Relaxed structures from a DFT study of S substituting for Si at the coincidence interface of B20 CoSi(001) with Ta-terminated WC-type TaN(0001)

They can include metastable forms and reference structures, such as a clean host or a free molecule. Learned potentials proposed many of the starting structures, and made any amorphous part.

A slab (Co80N63SSi79Ta84, net moment 1.9 μB), relaxed in r2SCAN with the first 74 atoms held:
307
Lattice="8.7644 0 0 -4.3822 17.5288 0 0 0 33.45" pbc="T T F"
N 7.292 2.448 13.733
N 1.429 2.474 13.706
N 4.379 2.505 13.719
N -0.018 4.941 13.67
N 2.913 4.954 13.697
N 5.825 4.983 13.695
N -1.473 7.415 13.727
N 1.437 7.44 13.696
N 0.001 9.927 13.716
N 5.828 0.007 13.765
N 4.38 7.473 13.751
N 2.921 9.933 13.775
N 5.842 9.959 13.778
N -1.463 12.439 13.833
N 1.44 12.474 13.785
N 0.008 15.025 13.794
N -1.473 17.503 13.765
N 4.363 17.49 13.776
N 4.381 12.469 13.867
N -2.93 14.991 13.857
N 2.909 14.967 13.851
Ta 2.89 1.722 15.095
Ta 7.297 4.138 15.067
Ta 2.886 6.648 15.109
Ta -1.422 9.074 15.103
Ta 0.023 1.628 15.238
Ta 1.437 4.118 15.25
Ta 4.364 4.226 15.189
Ta 0.008 6.552 15.202
Ta 2.894 11.606 15.223
Ta -1.439 14.159 15.224
Ta -0.01 16.723 15.237
Ta 2.881 16.682 15.194
Ta 5.803 1.726 15.277
Ta 5.821 6.644 15.283
Ta 1.441 9.048 15.258
Ta 4.381 9.159 15.267
Ta 0.008 11.543 15.253
Ta 1.414 14.095 15.29
Ta 5.857 11.592 15.386
Ta 4.412 14.145 15.418
Ta -2.922 16.674 15.365
Co 3.571 2.941 17.19
Co 7.95 3.071 17.195
Co 3.635 7.631 17.232
Co -0.873 7.708 17.216
Si 7.155 0.812 17.318
Si 2.756 5.24 17.264
Si 7.116 5.425 17.272
Si 2.671 0.666 17.35
Si 2.774 9.882 17.358
Si -1.777 9.964 17.398
Co 3.743 12.031 17.443
Co -0.918 12.128 17.419
Co -0.904 16.055 17.429
Co 3.705 16.214 17.409
Si 2.769 14.113 17.507
Si 1.381 12.011 17.594
Si -1.949 14.087 17.613
Si 1.373 16.198 17.593
Si 1.377 7.549 17.685
Si 1.378 2.992 17.815
Si 5.741 3.105 17.772
Co 0.522 5.383 17.993
Co 4.878 5.384 18.036
Si 5.742 7.591 17.963
Co 0.504 9.844 18.002
Co 4.888 0.867 18.053
Co 0.491 0.895 18.177
Co 0.541 14.1 18.211
Si -3.023 16.18 18.212
Co 4.858 9.792 18.264
Si 5.747 11.91 18.281
Co 4.791 14.097 18.467
Ta -0.011 1.605 6.521
Ta 2.911 1.606 6.519
Ta 5.832 1.606 6.52
Ta 1.45 4.12 6.5
Ta 4.372 4.12 6.501
Ta 7.293 4.12 6.5
Ta -0.01 6.638 6.503
Ta 2.912 6.638 6.505
Ta 5.832 6.638 6.506
Ta -1.471 9.15 6.527
Ta 1.452 9.15 6.526
Ta 4.373 9.15 6.531
Ta -0.01 16.633 6.549
Ta -0.009 11.65 6.553
Ta 2.914 11.65 6.557
Ta 5.833 11.65 6.559
Ta -1.471 14.141 6.567
Ta 1.452 14.141 6.565
Ta 4.373 14.141 6.571
Ta -2.932 16.632 6.553
Ta 2.912 16.632 6.551
N 1.449 2.449 7.983
N 4.372 2.449 7.983
N 7.293 2.448 7.983
N -0.011 4.961 7.968
N 2.911 4.962 7.969
N 5.832 4.962 7.97
N -1.471 7.473 7.981
N 1.451 7.473 7.981
N 4.373 7.474 7.984
N -0.009 9.979 8.008
N 2.914 9.98 8.012
N 5.833 9.98 8.014
N -1.471 12.477 8.037
N 1.453 12.477 8.035
N 4.374 12.478 8.042
N -2.932 14.971 8.042
N -0.01 14.971 8.037
N 2.914 14.971 8.04
N -1.472 17.47 8.013
N 1.451 17.47 8.013
N 4.372 17.469 8.015
Ta -0.011 1.618 9.41
Ta 2.91 1.619 9.406
Ta 5.832 1.619 9.409
Ta 1.45 4.126 9.386
Ta 4.371 4.127 9.386
Ta 7.293 4.126 9.384
Ta -0.01 6.635 9.389
Ta 2.912 6.636 9.391
Ta 5.832 6.636 9.394
Ta -1.47 9.142 9.415
Ta 1.452 9.142 9.416
Ta 4.373 9.143 9.423
Ta -0.009 11.644 9.446
Ta -2.932 16.642 9.449
Ta -0.01 16.644 9.441
Ta 2.912 16.643 9.445
Ta 2.914 11.645 9.453
Ta 5.834 11.645 9.458
Ta -1.471 14.144 9.465
Ta 1.452 14.144 9.46
Ta 4.374 14.143 9.473
N 7.291 2.449 10.849
N 1.445 2.458 10.848
N 4.374 2.459 10.848
N -0.008 4.959 10.83
N 2.909 4.96 10.833
N 5.829 4.967 10.833
N -1.474 7.462 10.847
N 1.449 7.468 10.844
N 4.375 7.471 10.854
N -0.005 9.97 10.874
N 2.915 9.971 10.885
N 5.831 9.977 10.888
N -1.473 12.474 10.918
N 1.453 12.477 10.909
N 4.378 12.478 10.93
N -2.933 14.976 10.931
N -0.009 14.978 10.913
N 2.916 14.972 10.923
N -1.475 17.475 10.885
N 1.45 17.483 10.885
N 4.374 17.475 10.892
Ta -0.015 1.62 12.31
Ta 2.909 1.627 12.287
Ta 5.83 1.63 12.315
Ta 1.448 4.129 12.283
Ta 4.371 4.137 12.278
Ta 7.288 4.126 12.259
Ta -0.012 6.624 12.279
Ta 2.912 6.63 12.274
Ta 5.829 6.634 12.3
Ta -1.472 9.127 12.297
Ta 1.456 9.131 12.315
Ta 4.377 9.137 12.333
Ta -0.007 11.636 12.345
Ta 2.91 16.648 12.345
Ta -0.01 16.66 12.341
Ta 2.917 11.637 12.357
Ta 5.835 11.64 12.387
Ta -1.467 14.144 12.376
Ta 1.453 14.145 12.37
Ta 4.375 14.142 12.411
Ta -2.934 16.648 12.371
Co 2.653 4.357 19.345
Co 7.028 4.38 19.319
Si 3.552 2.195 19.436
Si 7.911 2.224 19.431
Si 3.535 6.641 19.413
Si -0.826 6.658 19.397
Co -1.703 8.827 19.435
Co 2.611 8.78 19.385
Co 2.619 17.484 19.427
Si -0.801 11.05 19.538
Co -1.684 17.5 19.518
Si 3.517 11.029 19.583
Co 2.61 13.116 19.561
Si -0.811 15.351 19.626
Si 3.485 15.403 19.646
Co -1.712 13.167 19.66
Si 0.515 4.416 20.17
Si 4.903 4.426 20.188
Si 0.511 8.83 20.218
Si 0.51 0.042 20.336
Si 4.908 0.019 20.29
Co 1.409 2.174 20.323
Co 5.784 2.16 20.292
Co 1.396 6.555 20.293
Co 5.795 6.573 20.282
Si 4.91 8.816 20.31
Co 1.401 10.929 20.437
Si 0.521 13.178 20.371
Co 5.798 10.951 20.462
Si 4.898 13.185 20.501
Co -2.977 15.337 20.508
Co 1.389 15.297 20.491
Co 3.605 3.116 21.571
Co 7.963 3.117 21.556
Si 2.716 5.24 21.611
Si 7.094 5.245 21.604
Co -0.771 7.486 21.579
Co 3.59 7.481 21.584
Si 2.714 0.879 21.698
Si 7.078 0.873 21.687
Si -1.644 9.624 21.708
Si 2.711 9.602 21.715
Co -0.76 11.87 21.731
Co 3.561 11.854 21.735
Co -0.767 16.267 21.739
Co 3.57 16.276 21.722
Si -1.663 14.028 21.818
Si 2.707 14.007 21.815
Si 1.336 3.063 22.44
Si 5.725 3.061 22.442
Co 0.468 5.299 22.48
Co 4.853 5.293 22.49
Si 1.353 7.429 22.461
Si 5.731 7.418 22.46
Co 0.457 0.927 22.559
Co 4.854 0.919 22.563
Co 0.469 9.659 22.585
Co 4.856 9.663 22.597
Si 1.349 11.798 22.597
Si 5.724 11.802 22.602
Si -3.059 16.211 22.594
Si 1.339 16.209 22.592
Co 4.841 14.047 22.682
Co 0.47 14.057 22.679
Co 2.651 0.013 23.842
Co 2.651 4.367 23.764
Co 7.039 4.37 23.766
Co -1.726 8.716 23.814
Co 2.659 8.72 23.837
Co 7.036 0.001 23.875
Si 3.54 2.247 23.871
Si 7.921 2.244 23.874
Si -0.829 6.59 23.866
Si 3.551 6.594 23.864
Co -1.718 13.106 23.88
Co 2.64 13.123 23.943
Si -0.829 10.969 23.98
Si 3.554 10.973 23.981
Si -0.868 15.345 24.047
Si 3.54 15.377 23.999
Si 0.511 0.063 24.741
Si 4.91 0.082 24.735
Co 1.405 2.218 24.693
Co 5.792 2.221 24.696
Si 0.528 4.429 24.665
Si 4.915 4.429 24.666
Co 1.415 6.561 24.688
Co 5.798 6.562 24.689
Si 0.541 8.779 24.724
Si 4.921 8.779 24.73
Co 1.414 10.933 24.796
Co 5.818 10.922 24.799
Si 0.498 13.163 24.797
Co 1.41 15.319 24.81
Co -2.991 15.388 24.779
Si 4.988 13.216 24.866
Co 3.547 3.155 25.963
Co 7.929 3.152 25.964
Co -0.828 7.482 25.978
Co 3.555 7.473 25.983
Co -0.809 16.397 26.031
Co -0.803 11.859 26.121
Co 3.565 11.89 26.078
Co 3.523 16.286 26.086
Si 2.673 5.273 26.244
Si 7.056 5.273 26.243
Si 7.052 0.923 26.269
Si 2.669 0.958 26.285
Si 2.675 9.604 26.305
Si -1.712 9.594 26.36
Si 2.653 14.034 26.409
Co 0.474 0.995 26.844
Co 0.486 5.324 26.81
Co 4.869 5.322 26.812
Co 4.875 1.007 26.855
Si 1.308 3.145 26.857
Si 5.695 3.15 26.862
Si 1.319 7.464 26.872
Si 5.702 7.455 26.882
Co 4.85 9.615 26.886
Co 0.494 9.657 26.87
Co 0.336 14.058 26.862
Si -3.031 16.349 26.87
Si 1.278 16.293 26.94
Si 5.618 11.711 27.015
Si 1.375 11.828 26.961
Co 4.936 14.161 26.96
S -1.828 13.244 27.791

A slab (Co80N63SSi79Ta84, net moment 1.5 μB), relaxed in r2SCAN with the first 74 atoms held:
307
Lattice="8.7644 0 0 -4.3822 17.5288 0 0 0 33.45" pbc="T T F"
N 7.292 2.448 13.733
N 1.429 2.474 13.706
N 4.379 2.505 13.719
N -0.018 4.941 13.67
N 2.913 4.954 13.697
N 5.825 4.983 13.695
N -1.473 7.415 13.727
N 1.437 7.44 13.696
N 0.001 9.927 13.716
N 5.828 0.007 13.765
N 4.38 7.473 13.751
N 2.921 9.933 13.775
N 5.842 9.959 13.778
N -1.463 12.439 13.833
N 1.44 12.474 13.785
N 0.008 15.025 13.794
N -1.473 17.503 13.765
N 4.363 17.49 13.776
N 4.381 12.469 13.867
N -2.93 14.991 13.857
N 2.909 14.967 13.851
Ta 2.89 1.722 15.095
Ta 7.297 4.138 15.067
Ta 2.886 6.648 15.109
Ta -1.422 9.074 15.103
Ta 0.023 1.628 15.238
Ta 1.437 4.118 15.25
Ta 4.364 4.226 15.189
Ta 0.008 6.552 15.202
Ta 2.894 11.606 15.223
Ta -1.439 14.159 15.224
Ta -0.01 16.723 15.237
Ta 2.881 16.682 15.194
Ta 5.803 1.726 15.277
Ta 5.821 6.644 15.283
Ta 1.441 9.048 15.258
Ta 4.381 9.159 15.267
Ta 0.008 11.543 15.253
Ta 1.414 14.095 15.29
Ta 5.857 11.592 15.386
Ta 4.412 14.145 15.418
Ta -2.922 16.674 15.365
Co 3.571 2.941 17.19
Co 7.95 3.071 17.195
Co 3.635 7.631 17.232
Co -0.873 7.708 17.216
Si 7.155 0.812 17.318
Si 2.756 5.24 17.264
Si 7.116 5.425 17.272
Si 2.671 0.666 17.35
Si 2.774 9.882 17.358
Si -1.777 9.964 17.398
Co 3.743 12.031 17.443
Co -0.918 12.128 17.419
Co -0.904 16.055 17.429
Co 3.705 16.214 17.409
Si 2.769 14.113 17.507
Si 1.381 12.011 17.594
Si -1.949 14.087 17.613
Si 1.373 16.198 17.593
Si 1.377 7.549 17.685
Si 1.378 2.992 17.815
Si 5.741 3.105 17.772
Co 0.522 5.383 17.993
Co 4.878 5.384 18.036
Si 5.742 7.591 17.963
Co 0.504 9.844 18.002
Co 4.888 0.867 18.053
Co 0.491 0.895 18.177
Co 0.541 14.1 18.211
Si -3.023 16.18 18.212
Co 4.858 9.792 18.264
Si 5.747 11.91 18.281
Co 4.791 14.097 18.467
Ta -0.011 1.605 6.521
Ta 2.911 1.606 6.519
Ta 5.832 1.606 6.52
Ta 1.45 4.12 6.5
Ta 4.372 4.12 6.501
Ta 7.293 4.12 6.5
Ta -0.01 6.638 6.503
Ta 2.912 6.638 6.505
Ta 5.832 6.638 6.506
Ta 1.452 9.15 6.526
Ta -1.471 9.15 6.527
Ta 4.373 9.15 6.531
Ta -0.01 16.633 6.549
Ta -0.009 11.65 6.553
Ta 2.914 11.65 6.557
Ta 5.833 11.65 6.559
Ta -1.471 14.141 6.567
Ta 1.452 14.141 6.565
Ta 4.373 14.141 6.571
Ta -2.932 16.632 6.553
Ta 2.912 16.632 6.551
N 1.449 2.449 7.983
N 4.372 2.449 7.983
N 7.293 2.448 7.983
N -0.011 4.961 7.968
N 2.911 4.962 7.969
N 5.832 4.962 7.97
N -1.471 7.473 7.981
N 1.451 7.473 7.981
N 4.373 7.474 7.984
N -0.009 9.979 8.008
N 2.914 9.98 8.012
N 5.833 9.98 8.014
N -1.471 12.477 8.037
N 1.453 12.477 8.035
N 4.374 12.478 8.041
N -2.932 14.971 8.042
N -0.01 14.971 8.037
N 2.914 14.971 8.04
N -1.472 17.47 8.013
N 1.451 17.47 8.013
N 4.372 17.469 8.015
Ta -0.011 1.618 9.41
Ta 2.91 1.619 9.406
Ta 5.832 1.619 9.409
Ta 1.45 4.126 9.386
Ta 4.371 4.127 9.386
Ta 7.293 4.126 9.384
Ta -0.01 6.635 9.389
Ta 2.912 6.636 9.391
Ta 5.832 6.636 9.394
Ta -1.47 9.142 9.415
Ta 1.452 9.142 9.416
Ta 4.373 9.143 9.423
Ta -0.009 11.644 9.446
Ta -2.932 16.642 9.449
Ta -0.01 16.644 9.441
Ta 2.912 16.643 9.445
Ta 2.914 11.645 9.453
Ta 5.834 11.645 9.458
Ta -1.471 14.144 9.464
Ta 1.452 14.144 9.46
Ta 4.374 14.143 9.473
N 7.291 2.449 10.849
N 1.445 2.458 10.848
N 4.374 2.459 10.848
N -0.008 4.959 10.83
N 2.909 4.96 10.833
N 5.829 4.967 10.833
N -1.473 7.462 10.847
N 1.449 7.468 10.844
N 4.375 7.471 10.854
N -0.005 9.97 10.874
N 2.915 9.971 10.885
N 5.831 9.977 10.888
N -1.473 12.474 10.918
N 1.454 12.477 10.909
N 4.378 12.478 10.93
N -2.933 14.976 10.931
N -0.009 14.978 10.913
N 2.916 14.972 10.923
N -1.475 17.475 10.885
N 1.45 17.483 10.885
N 4.374 17.475 10.892
Ta -0.015 1.62 12.31
Ta 2.909 1.627 12.287
Ta 5.83 1.63 12.315
Ta 1.448 4.129 12.283
Ta 4.371 4.137 12.278
Ta 7.288 4.126 12.259
Ta -0.012 6.624 12.279
Ta 2.912 6.63 12.274
Ta 5.829 6.634 12.3
Ta -1.472 9.127 12.297
Ta 1.456 9.131 12.315
Ta 4.377 9.137 12.333
Ta -0.007 11.636 12.345
Ta 2.91 16.648 12.345
Ta -0.01 16.66 12.341
Ta 2.917 11.637 12.357
Ta 5.835 11.64 12.387
Ta -1.467 14.144 12.375
Ta 1.453 14.145 12.37
Ta 4.375 14.142 12.411
Ta -2.934 16.648 12.371
Co 2.657 4.357 19.345
Co 7.03 4.382 19.319
Si 3.554 2.199 19.435
Si 7.914 2.228 19.43
Si 3.535 6.644 19.414
Si -0.822 6.661 19.399
Co -1.705 8.828 19.437
Co 2.613 8.783 19.388
Co 2.621 17.486 19.426
Si -0.801 11.048 19.545
Co -1.682 17.502 19.514
Si 3.515 11.028 19.583
Co 2.604 13.115 19.562
Si -0.815 15.347 19.62
Si 3.488 15.404 19.642
Co -1.708 13.16 19.663
Si 0.519 4.422 20.171
Si 4.905 4.43 20.19
Si 0.512 8.829 20.223
Si 0.513 0.045 20.333
Si 4.91 0.028 20.285
Co 1.412 2.178 20.32
Co 5.787 2.167 20.289
Co 1.403 6.559 20.289
Co 5.797 6.575 20.281
Si 4.906 8.818 20.313
Co 1.399 10.93 20.44
Si 0.515 13.174 20.387
Co 5.79 10.947 20.465
Si 4.898 13.181 20.492
Co -2.973 15.338 20.504
Co 1.387 15.303 20.479
Co 3.608 3.119 21.572
Co 7.966 3.122 21.556
Si 2.717 5.244 21.612
Si 7.097 5.25 21.607
Co -0.781 7.486 21.575
Co 3.588 7.483 21.588
Si 2.718 0.885 21.694
Si 7.082 0.882 21.682
Si -1.648 9.622 21.719
Si 2.71 9.605 21.719
Co -0.784 11.85 21.747
Co 3.563 11.854 21.735
Co -0.767 16.273 21.722
Co 3.566 16.283 21.714
Si -1.662 14.017 21.821
Si 2.697 14.007 21.802
Si 1.341 3.067 22.441
Si 5.73 3.066 22.442
Co 0.473 5.296 22.483
Co 4.857 5.298 22.491
Si 1.35 7.434 22.458
Si 5.738 7.432 22.461
Co 0.467 0.928 22.555
Co 4.86 0.929 22.558
Co 0.467 9.661 22.588
Co 4.849 9.675 22.606
Si 1.338 11.806 22.593
Si 5.731 11.802 22.615
Co 4.843 14.064 22.646
Si -3.055 16.224 22.571
Si 1.34 16.219 22.575
Co 0.469 14.062 22.657
Co 2.658 0.004 23.849
Co 2.658 4.368 23.77
Co 7.044 4.37 23.77
Co -1.722 8.727 23.845
Co 2.657 8.73 23.847
Co 7.043 0.011 23.864
Si 3.55 2.249 23.872
Si 7.93 2.248 23.87
Si -0.829 6.593 23.853
Si 3.551 6.597 23.864
Co -1.737 13.134 23.94
Co 2.651 13.135 23.923
Si -0.842 10.982 23.994
Si 3.537 10.977 23.982
Si -0.837 15.391 23.971
Si 3.532 15.388 23.963
Si 0.524 0.074 24.738
Si 4.918 0.082 24.733
Co 1.418 2.212 24.698
Co 5.801 2.218 24.699
Si 0.534 4.428 24.666
Si 4.919 4.429 24.665
Co 1.419 6.562 24.692
Co 5.8 6.563 24.688
Si 0.535 8.788 24.721
Si 4.918 8.781 24.718
Co 1.399 10.962 24.804
Si 0.528 13.19 24.803
Si 4.886 13.207 24.755
Co -2.985 15.371 24.786
Co 1.409 15.366 24.791
Co 5.779 10.98 24.918
Co 3.559 3.147 25.968
Co 7.943 3.142 25.968
Co -0.809 7.452 25.977
Co 3.562 7.48 25.987
Co -0.811 16.336 26.042
Co -0.824 11.889 26.117
Co 3.574 11.882 26.106
Co 3.566 16.292 26.052
Si 2.678 5.266 26.246
Si 7.061 5.255 26.243
Si -1.68 9.525 26.243
Si -1.638 14.15 26.246
Si 2.681 0.941 26.287
Si 7.066 0.926 26.277
Si 2.651 9.585 26.251
Si 2.685 14.064 26.297
Co 0.495 0.979 26.85
Co 4.881 0.993 26.847
Co 0.494 5.313 26.814
Co 4.872 5.313 26.814
Si 1.32 3.134 26.861
Si 5.705 3.139 26.862
Si 5.707 7.44 26.879
Si 1.327 7.456 26.881
Co 4.847 9.62 26.879
Co 0.484 9.671 26.88
Co 0.511 14.129 26.916
Co 4.908 14.079 26.903
Si -3.056 16.307 26.937
Si 1.331 16.322 26.934
Si 1.32 11.888 26.974
S 5.461 11.752 27.182

A slab (Co80N63SSi79Ta84, net moment 1.4 μB), relaxed in r2SCAN with the first 74 atoms held:
307
Lattice="8.7644 0 0 -4.3822 17.5288 0 0 0 33.45" pbc="T T F"
N 7.292 2.448 13.733
N 1.429 2.474 13.706
N 4.379 2.505 13.719
N -0.018 4.941 13.67
N 2.913 4.954 13.697
N 5.825 4.983 13.695
N -1.473 7.415 13.727
N 1.437 7.44 13.696
N 0.001 9.927 13.716
N 5.828 0.007 13.765
N 4.38 7.473 13.751
N 2.921 9.933 13.775
N 5.842 9.959 13.778
N -1.463 12.439 13.833
N 1.44 12.474 13.785
N 0.008 15.025 13.794
N -1.473 17.503 13.765
N 4.363 17.49 13.776
N 4.381 12.469 13.867
N -2.93 14.991 13.857
N 2.909 14.967 13.851
Ta 2.89 1.722 15.095
Ta 7.297 4.138 15.067
Ta 2.886 6.648 15.109
Ta -1.422 9.074 15.103
Ta 0.023 1.628 15.238
Ta 1.437 4.118 15.25
Ta 4.364 4.226 15.189
Ta 0.008 6.552 15.202
Ta 2.894 11.606 15.223
Ta -1.439 14.159 15.224
Ta -0.01 16.723 15.237
Ta 2.881 16.682 15.194
Ta 5.803 1.726 15.277
Ta 5.821 6.644 15.283
Ta 1.441 9.048 15.258
Ta 4.381 9.159 15.267
Ta 0.008 11.543 15.253
Ta 1.414 14.095 15.29
Ta 5.857 11.592 15.386
Ta 4.412 14.145 15.418
Ta -2.922 16.674 15.365
Co 3.571 2.941 17.19
Co 7.95 3.071 17.195
Co 3.635 7.631 17.232
Co -0.873 7.708 17.216
Si 7.155 0.812 17.318
Si 2.756 5.24 17.264
Si 7.116 5.425 17.272
Si 2.671 0.666 17.35
Si 2.774 9.882 17.358
Si -1.777 9.964 17.398
Co 3.743 12.031 17.443
Co -0.918 12.128 17.419
Co -0.904 16.055 17.429
Co 3.705 16.214 17.409
Si 2.769 14.113 17.507
Si 1.381 12.011 17.594
Si -1.949 14.087 17.613
Si 1.373 16.198 17.593
Si 1.377 7.549 17.685
Si 1.378 2.992 17.815
Si 5.741 3.105 17.772
Co 0.522 5.383 17.993
Co 4.878 5.384 18.036
Si 5.742 7.591 17.963
Co 0.504 9.844 18.002
Co 4.888 0.867 18.053
Co 0.491 0.895 18.177
Co 0.541 14.1 18.211
Si -3.023 16.18 18.212
Co 4.858 9.792 18.264
Si 5.747 11.91 18.281
Co 4.791 14.097 18.467
Ta -0.011 1.605 6.521
Ta 2.911 1.606 6.519
Ta 5.832 1.606 6.52
Ta 1.45 4.12 6.5
Ta 4.372 4.12 6.501
Ta 7.293 4.12 6.5
Ta -0.01 6.638 6.503
Ta 2.912 6.638 6.505
Ta 5.832 6.639 6.506
Ta 1.452 9.15 6.526
Ta -1.471 9.15 6.527
Ta 4.373 9.15 6.531
Ta -0.01 16.633 6.549
Ta 5.833 11.65 6.559
Ta -0.009 11.65 6.553
Ta 2.914 11.65 6.557
Ta -1.471 14.141 6.567
Ta 1.452 14.141 6.565
Ta 4.373 14.141 6.571
Ta -2.932 16.632 6.553
Ta 2.912 16.632 6.551
N 1.449 2.449 7.983
N 4.372 2.449 7.983
N 7.293 2.448 7.983
N -0.011 4.961 7.968
N 2.911 4.962 7.969
N 5.832 4.962 7.97
N -1.471 7.473 7.981
N 1.451 7.473 7.98
N 4.373 7.474 7.984
N -0.009 9.979 8.008
N 2.914 9.98 8.012
N 5.833 9.98 8.014
N -1.471 12.477 8.037
N 1.453 12.477 8.035
N 4.374 12.478 8.041
N -2.932 14.971 8.042
N -0.01 14.971 8.037
N 2.914 14.971 8.04
N -1.472 17.47 8.013
N 1.451 17.47 8.013
N 4.372 17.469 8.015
Ta -0.011 1.618 9.41
Ta 2.91 1.619 9.406
Ta 5.832 1.619 9.409
Ta 1.45 4.126 9.386
Ta 4.371 4.127 9.386
Ta 7.293 4.126 9.384
Ta -0.01 6.635 9.389
Ta 2.912 6.636 9.391
Ta 5.832 6.636 9.394
Ta -1.47 9.142 9.415
Ta 1.452 9.142 9.416
Ta 4.373 9.143 9.423
Ta -0.009 11.644 9.446
Ta -2.932 16.642 9.449
Ta -0.01 16.644 9.441
Ta 2.912 16.643 9.445
Ta 2.914 11.645 9.453
Ta 5.834 11.645 9.458
Ta -1.471 14.144 9.464
Ta 1.452 14.144 9.46
Ta 4.374 14.143 9.473
N 7.291 2.449 10.849
N 1.445 2.458 10.848
N 4.374 2.459 10.848
N -0.008 4.959 10.83
N 2.909 4.96 10.833
N 5.829 4.967 10.833
N -1.474 7.462 10.847
N 1.449 7.468 10.844
N 4.375 7.471 10.854
N -0.005 9.97 10.874
N 2.915 9.971 10.885
N 5.831 9.977 10.888
N -1.473 12.474 10.918
N 1.453 12.477 10.909
N 4.378 12.478 10.93
N -2.933 14.976 10.931
N -0.009 14.978 10.913
N 2.916 14.972 10.923
N -1.475 17.475 10.885
N 1.45 17.483 10.885
N 4.374 17.475 10.892
Ta -0.015 1.62 12.31
Ta 2.909 1.627 12.287
Ta 5.83 1.631 12.315
Ta 1.448 4.129 12.283
Ta 4.371 4.137 12.278
Ta 7.288 4.126 12.259
Ta -0.012 6.624 12.279
Ta 2.912 6.63 12.274
Ta 5.829 6.634 12.3
Ta -1.472 9.128 12.297
Ta 1.456 9.131 12.315
Ta 4.377 9.137 12.333
Ta -0.007 11.636 12.345
Ta 2.91 16.648 12.345
Ta -0.01 16.66 12.341
Ta 2.917 11.637 12.357
Ta 5.835 11.64 12.387
Ta -1.467 14.144 12.375
Ta 1.453 14.145 12.37
Ta 4.375 14.142 12.411
Ta -2.934 16.648 12.371
Co 2.655 4.35 19.347
Co 7.027 4.377 19.321
Si 3.552 2.196 19.442
Si 7.912 2.226 19.437
Si 3.534 6.637 19.413
Si -0.826 6.656 19.397
Co -1.705 8.826 19.43
Co 2.614 8.78 19.382
Co 2.623 17.491 19.433
Si -0.799 11.049 19.535
Co -1.685 17.503 19.521
Si 3.517 11.03 19.578
Co 2.609 13.116 19.559
Si -0.81 15.353 19.624
Si 3.491 15.409 19.644
Co -1.704 13.164 19.66
Si 0.515 4.416 20.172
Si 4.898 4.422 20.195
Si 0.511 8.822 20.213
Si 0.512 0.049 20.343
Si 4.91 0.028 20.297
Co 1.408 2.172 20.331
Co 5.785 2.166 20.299
Co 1.402 6.557 20.28
Co 5.792 6.568 20.278
Si 4.908 8.81 20.306
Co 1.399 10.927 20.428
Co 5.796 10.949 20.45
Si 0.522 13.183 20.376
Si 4.9 13.185 20.492
Co -2.973 15.34 20.509
Co 1.396 15.31 20.48
Co 3.593 3.111 21.585
Co 7.962 3.117 21.573
Si 2.711 5.238 21.615
Si 7.086 5.245 21.606
Co -0.787 7.482 21.571
Co 3.583 7.475 21.583
Si 2.715 0.881 21.714
Si 7.081 0.885 21.698
Si -1.647 9.62 21.698
Si 2.713 9.6 21.703
Co -0.768 11.859 21.728
Co 3.562 11.852 21.724
Co -0.778 16.269 21.729
Co 3.573 16.288 21.724
Si -1.658 14.02 21.818
Si 2.706 14.01 21.797
Si 1.347 7.432 22.442
Si 1.34 3.066 22.462
Si 5.718 3.062 22.455
Co 0.464 5.299 22.468
Co 4.845 5.29 22.504
Si 5.729 7.421 22.453
Co 0.469 0.941 22.596
Co 4.853 0.929 22.581
Co 0.472 9.662 22.565
Co 4.854 9.66 22.575
Si 1.346 11.8 22.578
Si 5.733 11.802 22.584
Si -3.048 16.222 22.584
Si 1.338 16.218 22.577
Co 0.482 14.055 22.666
Co 4.845 14.053 22.66
Co 2.641 4.37 23.797
Co 7.031 4.375 23.774
Si -0.844 6.602 23.845
Co -1.728 8.726 23.814
Co 2.648 8.728 23.831
Co 2.656 0.006 23.885
Co 7.035 0.004 23.88
Si 7.911 2.249 23.89
Si 3.533 2.255 23.906
Si 3.546 6.606 23.859
Co -1.725 13.119 23.92
Co 2.643 13.121 23.918
Si -0.829 10.967 23.953
Si 3.544 10.961 23.961
Si -0.846 15.373 23.965
Si 3.541 15.379 23.974
Si 0.496 4.451 24.61
Si 0.517 0.053 24.742
Co 5.785 2.229 24.723
Si 4.901 4.422 24.687
Co 1.396 6.576 24.682
Co 5.792 6.571 24.691
Si 0.53 8.797 24.712
Si 4.924 8.802 24.714
Si 4.905 0.066 24.754
Co 1.401 2.243 24.849
Co 1.409 10.944 24.783
Co 5.803 10.935 24.767
Si 0.527 13.178 24.799
Si 4.91 13.176 24.787
Co -2.977 15.348 24.79
Co 1.417 15.336 24.791
Co 3.514 3.143 26.039
Co 7.942 3.151 25.998
Co -0.82 7.483 25.975
Co 3.573 7.522 25.976
Co -0.817 16.25 26.049
Si 2.732 5.368 26.147
Co -0.828 11.863 26.061
Co 3.555 11.872 26.059
Co 3.542 16.285 26.062
Si 2.697 0.808 26.246
Si 7.022 0.888 26.248
Si 7.047 5.289 26.229
Si -1.698 9.622 26.297
Si 2.685 9.638 26.3
Si -1.702 14.018 26.327
Si 2.674 14.024 26.34
Co 0.513 5.287 26.78
Co 4.875 5.34 26.82
Co 0.461 0.927 26.861
Co 4.862 0.96 26.876
Si 5.681 3.14 26.898
Si 1.323 7.481 26.865
Si 5.712 7.491 26.88
Co 0.493 9.679 26.861
Co 4.883 9.687 26.872
Si 1.321 11.87 26.942
Si 5.694 11.862 26.94
Co 0.489 14.084 26.916
Co 4.87 14.087 26.91
Si -3.074 16.255 26.938
Si 1.312 16.267 26.946
S 1.088 3.072 27.071
